Relaxed structures: SrPtZn

In SrPtZn, one Pt atom in 8 was replaced by Ga or Pd. All runs used one cell of 24 atoms, in which the atoms and the lattice relaxed.

SrPtZn (Pnma), relaxed in r2SCAN:
{"group": "Pnma", "cell": {"a": 7.426, "b": 4.519, "c": 7.774}, "sites": [["Pt", "4c", 0.2012, 0.25, 0.4031], ["Sr", "4c", 0.0082, 0.75, 0.1935], ["Zn", "4c", 0.1651, 0.75, 0.5802]]}

SrPtZn (Pnma), relaxed in PBEsol:
{"group": "Pnma", "cell": {"a": 7.338, "b": 4.484, "c": 7.706}, "sites": [["Pt", "4c", 0.2011, 0.75, 0.4022], ["Sr", "4c", 0.0079, 0.25, 0.193], ["Zn", "4c", 0.1651, 0.25, 0.5802]]}

SrPtZn (Pnma), relaxed in HSE06:
{"group": "Pnma", "cell": {"a": 7.446, "b": 4.542, "c": 7.863}, "sites": [["Pt", "4c", 0.2033, 0.75, 0.4013], ["Sr", "4c", 0.0099, 0.25, 0.193], ["Zn", "4c", 0.163, 0.25, 0.5789]]}

SrPtZn (Pnma), relaxed in HSEsol:
{"group": "Pnma", "cell": {"a": 7.349, "b": 4.493, "c": 7.749}, "sites": [["Pt", "4c", 0.2021, 0.75, 0.4012], ["Sr", "4c", 0.0094, 0.25, 0.1923], ["Zn", "4c", 0.1628, 0.25, 0.5793]]}

Ga substituting for Pt in SrPtZn (Pnma), 1 in 8, relaxed in r2SCAN:
24
Lattice="-7.4647 4.5342 0.0287 7.4647 4.5342 -0.0287 0.0306 -4.5342 -7.7962" pbc="T T T"
Zn -2.512 1.134 -7.235
Zn 5.025 1.134 -7.185
Pt 2.301 1.134 -7.082
Pt -5.21 1.134 -6.994
Sr -0.013 -1.175 -6.302
Sr -0.013 3.442 -6.302
Sr -3.783 3.424 -5.398
Sr 3.682 3.377 -5.426
Pt 5.988 1.134 -4.672
Ga -1.408 1.134 -4.601
Zn 1.3 1.134 -4.581
Zn 1.242 5.668 -4.496
Zn 6.22 3.363 -3.271
Zn -1.244 3.438 -3.242
Pt 1.497 3.394 -3.154
Pt -5.967 3.407 -3.125
Sr 3.807 1.134 -2.435
Sr -3.741 1.134 -2.324
Sr 0.081 1.134 -1.526
Sr 0.048 5.668 -1.471
Pt 5.226 3.404 -0.772
Pt -2.238 3.397 -0.744
Zn -4.96 3.43 -0.608
Zn 2.504 3.371 -0.637

Ga substituting for Pt in SrPtZn (Pnma), 1 in 8, relaxed in PBEsol:
24
Lattice="-7.377 4.5017 0.0277 7.377 4.5017 -0.0277 0.0295 -4.5017 -7.7196" pbc="T T T"
Zn -2.477 1.125 -7.152
Zn 4.964 1.125 -7.114
Pt 2.275 1.125 -7.01
Pt -5.144 1.125 -6.914
Sr -0.009 -1.171 -6.245
Sr -0.009 3.422 -6.245
Sr 3.639 3.348 -5.368
Sr -3.738 3.405 -5.34
Ga -1.389 1.125 -4.568
Pt 5.921 1.125 -4.631
Zn 1.293 1.125 -4.537
Zn 1.232 5.627 -4.453
Zn 6.148 3.34 -3.238
Zn -1.229 3.413 -3.21
Pt -5.906 3.387 -3.091
Pt 1.471 3.365 -3.119
Sr 3.76 1.125 -2.41
Sr -3.699 1.125 -2.307
Sr 0.075 1.125 -1.504
Sr 0.043 5.627 -1.452
Pt 5.161 3.381 -0.77
Pt -2.216 3.372 -0.742
Zn 2.471 3.347 -0.634
Zn -4.906 3.405 -0.606

Ga substituting for Pt in SrPtZn (Pnma), 1 in 8, relaxed in HSE06:
24
Lattice="-7.4977 4.5544 0.0279 7.4977 4.5544 -0.0279 0.0295 -4.5544 -7.8966" pbc="T T T"
Zn -2.557 1.139 -7.354
Zn 5.025 1.139 -7.288
Pt 2.303 1.139 -7.163
Pt -5.259 1.139 -7.061
Sr -0.025 -1.184 -6.389
Sr -0.025 3.461 -6.389
Sr -3.817 3.438 -5.463
Sr 3.681 3.394 -5.491
Pt 5.994 1.139 -4.755
Ga -1.43 1.139 -4.671
Zn 1.305 1.139 -4.635
Zn 1.218 5.693 -4.535
Zn 6.269 3.363 -3.317
Zn -1.228 3.469 -3.289
Pt -5.979 3.425 -3.15
Pt 1.519 3.406 -3.178
Sr 3.842 1.139 -2.478
Sr -3.754 1.139 -2.354
Sr 0.095 1.139 -1.547
Sr 0.065 5.693 -1.473
Pt -2.232 3.413 -0.77
Pt 5.266 3.419 -0.798
Zn 2.537 3.378 -0.632
Zn -4.961 3.453 -0.605

Pd substituting for Pt in SrPtZn (Pnma), 1 in 8, relaxed in r2SCAN:
24
Lattice="-7.4319 4.5244 -0.0003 7.4319 4.5244 0.0003 -0.0003 -4.5244 -7.7785" pbc="T T T"
Zn -2.504 1.131 -7.17
Zn 4.954 1.131 -7.156
Pt -5.213 1.131 -7.022
Pt 2.217 1.131 -7.027
Sr -0.058 -1.136 -6.273
Sr -0.058 3.399 -6.273
Sr -3.783 3.403 -5.403
Sr 3.648 3.384 -5.403
Pt 5.932 1.131 -4.65
Pd -1.46 1.131 -4.628
Zn 1.26 1.131 -4.518
Zn 1.228 5.655 -4.507
Zn -1.232 3.412 -3.255
Zn 6.2 3.375 -3.254
Pt -5.946 3.398 -3.143
Pt 1.486 3.388 -3.143
Sr -3.666 1.131 -2.374
Sr 3.776 1.131 -2.384
Sr 0.063 1.131 -1.507
Sr 0.064 5.655 -1.495
Pt -2.224 3.389 -0.751
Pt 5.208 3.398 -0.751
Zn -4.949 3.397 -0.628
Zn 2.483 3.39 -0.627

Pd substituting for Pt in SrPtZn (Pnma), 1 in 8, relaxed in PBEsol:
24
Lattice="-7.342 4.489 0.0007 7.342 4.489 -0.0007 0.0007 -4.489 -7.7103" pbc="T T T"
Zn -2.468 1.122 -7.102
Zn 4.892 1.122 -7.094
Pt -5.147 1.122 -6.952
Pt 2.194 1.122 -6.96
Sr -0.054 -1.128 -6.223
Sr -0.054 3.373 -6.223
Sr 3.607 3.357 -5.35
Sr -3.735 3.376 -5.35
Pd -1.444 1.122 -4.597
Pt 5.863 1.122 -4.616
Zn 1.24 1.122 -4.478
Zn 1.213 5.611 -4.468
Zn -1.216 -1.137 -3.228
Zn -1.216 3.382 -3.228
Pt -5.874 3.371 -3.106
Pt 1.468 3.362 -3.107
Sr -3.623 1.122 -2.357
Sr 3.73 1.122 -2.367
Sr 0.06 1.122 -1.489
Sr 0.06 5.611 -1.48
Pt -2.198 3.363 -0.751
Pt 5.144 3.371 -0.752
Zn -4.888 3.371 -0.621
Zn 2.454 3.363 -0.622

Pd substituting for Pt in SrPtZn (Pnma), 1 in 8, relaxed in HSE06:
24
Lattice="-7.4519 4.5487 -0.0005 7.4519 4.5487 0.0005 -0.0005 -4.5487 -7.8726" pbc="T T T"
Zn -2.535 1.137 -7.278
Zn 4.951 1.137 -7.254
Pt -5.245 1.137 -7.089
Pt 2.208 1.137 -7.097
Sr -0.071 -1.145 -6.355
Sr -0.071 3.419 -6.355
Sr -3.809 3.422 -5.464
Sr 3.643 3.401 -5.464
Pd -1.485 1.137 -4.699
Pt 5.93 1.137 -4.724
Zn 1.251 1.137 -4.562
Zn 1.212 5.686 -4.547
Zn -1.215 -1.163 -3.301
Zn -1.215 3.438 -3.301
Pt -5.946 3.417 -3.165
Pt 1.506 3.406 -3.165
Sr -3.665 1.137 -2.404
Sr 3.801 1.137 -2.422
Sr 0.078 1.137 -1.522
Sr 0.08 5.686 -1.503
Pt -2.214 3.406 -0.777
Pt 5.238 3.417 -0.776
Zn -4.943 3.418 -0.624
Zn 2.508 3.405 -0.624

Pd substituting for Pt in SrPtZn (Pnma), 1 in 8, relaxed in HSEsol:
24
Lattice="-7.354 4.4984 -0.0003 7.354 4.4984 0.0003 -0.0004 -4.4984 -7.757" pbc="T T T"
Zn -2.5 1.125 -7.163
Zn 4.882 1.125 -7.144
Pt -5.168 1.125 -6.983
Pt 2.188 1.125 -6.992
Sr -0.067 -1.13 -6.267
Sr -0.067 3.379 -6.267
Sr -3.754 3.383 -5.378
Sr 3.6 3.364 -5.378
Pt 5.861 1.125 -4.655
Pd -1.456 1.125 -4.632
Zn 1.229 1.125 -4.498
Zn 1.194 5.623 -4.484
Zn -1.197 -1.147 -3.252
Zn -1.197 3.396 -3.252
Pt -5.875 3.379 -3.117
Pt 1.479 3.368 -3.117
Sr -3.619 1.125 -2.377
Sr 3.748 1.125 -2.39
Sr 0.073 1.125 -1.493
Sr 0.075 5.623 -1.478
Pt -2.194 3.369 -0.766
Pt 5.161 3.379 -0.766
Zn -4.877 3.379 -0.618
Zn 2.477 3.369 -0.618
